Relaxed structures: P-43m Cu3NbS4(100) on Amm2 BaTiO3(100)

2 cells of Cu3NbS4(100) on 4 of BaTiO3(100), with [011] along [011]; the film is strained by +4.3% and +4.0% in the plane and −1.2% along its normal. The learned potential PET-MAD placed the film on the substrate, for up to three pairs of terminations. DFT then relaxed up to 6 Å on each side of the interface, with the rest of the substrate held and the rest of the film rigid, and the same atoms of each slab alone.

The strained slab of P-43m Cu3NbS4(100) alone (24 Cu, 8 Nb and 32 S atoms), relaxed in r2SCAN+rVV10:
64
Lattice="8.0268 0 0 0.0211 8.0268 0 0 0 33.6" pbc="T T F"
S 2.291 2.166 6.914
S 6.364 2.154 6.938
S 2.356 6.163 6.915
S 6.308 6.172 6.937
Cu 2.314 0.151 8.099
Cu 6.327 0.15 8.086
Nb 0.323 2.166 8.062
Nb 4.324 6.161 8.063
Cu 2.323 4.164 8.176
Cu 6.336 4.163 8.197
S 0.319 4.06 9.436
S 4.327 4.268 9.437
S 4.311 0.053 9.47
S 0.315 0.248 9.469
Cu 2.314 0.155 10.708
Cu 0.272 2.187 10.769
Cu 4.374 6.14 10.769
S 2.217 2.161 12.165
S 6.432 2.153 12.166
S 2.429 6.166 12.166
S 6.241 6.175 12.165
Cu 2.317 0.149 13.466
Cu 6.322 0.148 13.477
Nb 0.311 2.153 13.47
Cu 2.32 4.161 13.477
Cu 6.341 4.163 13.466
Nb 4.335 6.166 13.47
S 4.31 0.047 14.775
S 0.31 0.246 14.772
S 0.307 4.06 14.775
S 4.334 4.259 14.772
Cu 0.308 2.153 16.161
Cu 4.332 6.167 16.161
S 2.217 2.161 17.549
S 6.241 6.175 17.549
S 6.432 2.153 17.55
S 2.429 6.166 17.55
Cu 2.317 0.149 18.85
Cu 6.322 0.148 18.862
Nb 0.311 2.153 18.854
Cu 2.32 4.161 18.862
Cu 6.341 4.163 18.85
Nb 4.335 6.166 18.854
S 4.31 0.047 20.16
S 0.31 0.246 20.157
S 0.307 4.06 20.16
S 4.334 4.259 20.157
Cu 0.3 2.152 21.512
Cu 4.327 6.168 21.59
S 2.207 2.154 22.877
S 6.428 2.155 22.88
S 2.448 6.171 22.985
S 6.212 6.166 22.984
Cu 2.37 0.2 24.192
Cu 6.266 0.193 24.197
Nb 0.306 2.155 24.172
Cu 2.379 4.112 24.196
Cu 6.274 4.116 24.193
Nb 4.33 6.169 24.355
S 0.304 0.238 25.514
S 4.313 0.151 25.471
S 0.307 4.079 25.506
S 4.324 4.159 25.474
Cu 0.296 2.161 26.68

The interface (20 Ba, 24 Cu, 8 Nb, 60 O, 32 S and 20 Ti atoms), relaxed in r2SCAN+rVV10:
164
Lattice="8.0268 0 0 0.0211 8.0268 0 0 0 53.76" pbc="T T F"
O 2.101 0.146 6.522
O 6.114 0.146 6.522
O 0.157 2.097 6.521
O 4.17 2.097 6.521
O 2.112 4.159 6.522
O 6.125 4.159 6.522
O 0.167 6.111 6.521
O 4.181 6.111 6.521
Ti 1.956 1.95 6.642
Ti 5.97 1.95 6.642
Ti 1.967 5.963 6.642
Ti 5.98 5.963 6.642
Ba 0.008 0.006 8.439
Ba 4.022 0.006 8.439
Ba 0.019 4.019 8.439
Ba 4.032 4.019 8.439
O 2.075 2.068 8.521
O 6.088 2.068 8.521
O 2.085 6.081 8.521
O 6.099 6.081 8.521
O 2.066 0.1 10.508
O 6.08 0.1 10.508
Ti 1.951 1.947 10.523
Ti 5.965 1.947 10.523
O 0.108 2.064 10.507
O 4.121 2.064 10.507
O 2.077 4.114 10.508
O 6.09 4.114 10.508
Ti 1.962 5.961 10.523
Ti 5.975 5.961 10.523
O 0.118 6.078 10.507
O 4.132 6.078 10.507
Ba 0.005 0.005 12.488
Ba 4.019 0.005 12.488
O 2.067 2.062 12.488
O 6.08 2.062 12.488
Ba 0.016 4.019 12.488
Ba 4.029 4.019 12.488
O 2.078 6.075 12.488
O 6.091 6.075 12.488
O 2.055 0.081 14.474
O 6.069 0.081 14.474
Ti 1.97 1.965 14.474
Ti 5.984 1.965 14.474
O 0.087 2.055 14.474
O 4.1 2.055 14.474
O 2.066 4.095 14.474
O 6.08 4.095 14.474
Ti 1.981 5.979 14.474
Ti 5.994 5.979 14.474
O 0.097 6.069 14.474
O 4.111 6.069 14.474
Ba 0.005 0.005 16.46
Ba 4.019 0.005 16.46
O 2.067 2.062 16.46
O 6.08 2.062 16.46
Ba 0.016 4.019 16.46
Ba 4.029 4.019 16.46
O 2.078 6.075 16.46
O 6.091 6.075 16.46
O 2.055 0.081 18.445
O 6.069 0.081 18.445
Ti 1.97 1.965 18.445
Ti 5.984 1.965 18.445
O 0.087 2.055 18.445
O 4.1 2.055 18.445
O 2.066 4.095 18.445
O 6.08 4.095 18.445
Ti 1.981 5.979 18.445
Ti 5.994 5.979 18.445
O 0.097 6.069 18.445
O 4.111 6.069 18.445
O 6.082 2.061 20.409
Ba 4.044 4.032 20.414
Ba 8.033 4.034 20.414
O 2.077 6.077 20.409
O 6.09 6.074 20.407
Ba 4.056 8.024 20.415
Ba 8.043 8.023 20.415
O 2.061 2.056 20.463
O 6.061 0.063 22.436
Ti 1.983 1.981 22.378
O 6.072 4.076 22.432
Ti 6.018 6.002 22.448
O 0.08 6.059 22.431
O 4.093 6.059 22.427
O 2.053 0.093 22.463
Ti 5.988 1.992 22.478
O 0.095 2.052 22.456
O 4.076 2.052 22.461
O 2.063 4.065 22.466
Ti 2.007 5.983 22.474
O 6.09 2.065 24.333
O 2.081 6.086 24.322
O 6.085 6.071 24.318
O 2.068 2.069 24.445
Ba 4.072 4.064 24.36
Ba 8.008 4.059 24.357
Ba 4.078 7.991 24.356
Ba 8.024 7.996 24.352
Cu 2.027 2.011 26.25
S 0.141 1.982 27.495
S 3.932 1.979 27.495
S 0.061 5.99 27.499
S 4.037 5.99 27.499
Nb 6.062 5.99 28.619
Nb 2.038 1.975 28.829
Cu 0.085 4.048 28.806
Cu 4.004 4.046 28.805
Cu 0.094 7.932 28.805
Cu 4.014 7.933 28.804
S 6.059 4.115 29.996
S 6.066 7.866 29.995
S 2.034 0.052 30.116
S 2.043 3.897 30.119
Cu 6.062 5.99 31.382
Cu 2.038 1.974 31.479
S 0.133 1.972 32.827
S 3.944 1.98 32.826
S 4.157 5.985 32.827
S 7.968 5.993 32.826
Nb 2.038 1.971 34.13
Cu 0.041 3.981 34.127
Cu 4.047 3.98 34.138
Nb 6.062 5.985 34.13
Cu 0.044 7.993 34.138
Cu 4.065 7.994 34.127
S 2.038 0.064 35.433
S 2.035 3.879 35.436
S 6.062 4.078 35.433
S 6.059 7.892 35.436
Cu 2.035 1.972 36.821
Cu 6.059 5.985 36.821
S 0.133 1.972 38.211
S 3.944 1.98 38.21
S 4.157 5.985 38.211
S 7.968 5.993 38.21
Nb 2.038 1.971 39.515
Cu 0.041 3.981 39.511
Cu 4.047 3.98 39.523
Nb 6.062 5.985 39.515
Cu 0.044 7.993 39.523
Cu 4.065 7.994 39.511
S 2.038 0.064 40.818
S 2.035 3.879 40.821
S 6.062 4.078 40.818
S 6.059 7.892 40.821
Cu 6.052 5.984 42.173
Cu 2.031 1.973 42.252
S 4.153 5.987 43.541
S 7.958 5.986 43.538
S 0.151 1.976 43.646
S 3.916 1.971 43.645
Nb 6.058 5.987 44.833
Cu 0.094 4.032 44.853
Cu 3.991 4.024 44.858
Cu 0.104 7.943 44.857
Cu 3.999 7.948 44.854
Nb 2.034 1.974 45.016
S 2.037 3.983 46.132
S 2.049 7.991 46.135
S 6.056 4.069 46.175
S 6.058 7.911 46.167
Cu 6.048 5.993 47.341
